Relaxed crystal structures

KSbN2 (R-3m), relaxed in r2SCAN:
{"group": "R-3m", "cell": {"a": 3.224, "c": 19.228}, "sites": [["K", "3a", 0, 0, 0], ["Sb", "3b", 0, 0, 0.5], ["N", "6c", 0, 0, 0.2242]]}

KTaN2 (R-3m), relaxed in PBE:
{"group": "R-3m", "cell": {"a": 3.173, "c": 19.15}, "sites": [["K", "3a", 0, 0, 0], ["Ta", "3b", 0, 0, 0.5], ["N", "6c", 0, 0, 0.2232]]}
